Relaxed point defects in PrCu4Al (P-6m2)

Each is one defect in a periodic cell, named by the atoms that it adds and removes. Nearby atoms may have rearranged, and its site needn't be the most stable one. Unless it was free, the lattice is the bulk crystal's, which may come from another functional.

One interstitial H atom (Al2Cu8HPr2), relaxed in r2SCAN with the lattice free:
13
Lattice="5.2484 0.0213 0 -7.8541 4.5346 0 0 0 8.0768" pbc="T T T"
Al 2.594 1.55 0.027
Cu 0.005 3.045 0.013
Cu -1.305 2.278 2.016
Cu 1.283 2.307 2.016
Cu -5.234 4.541 2.016
Al 2.594 1.55 4.006
Cu 0.005 3.045 4.02
Pr -2.596 4.546 4.047
H 4.232 0.604 6.055
Cu -1.281 2.29 6.055
Cu 1.33 2.28 6.055
Cu -5.233 4.514 6.055
Pr -2.596 4.546 8.062
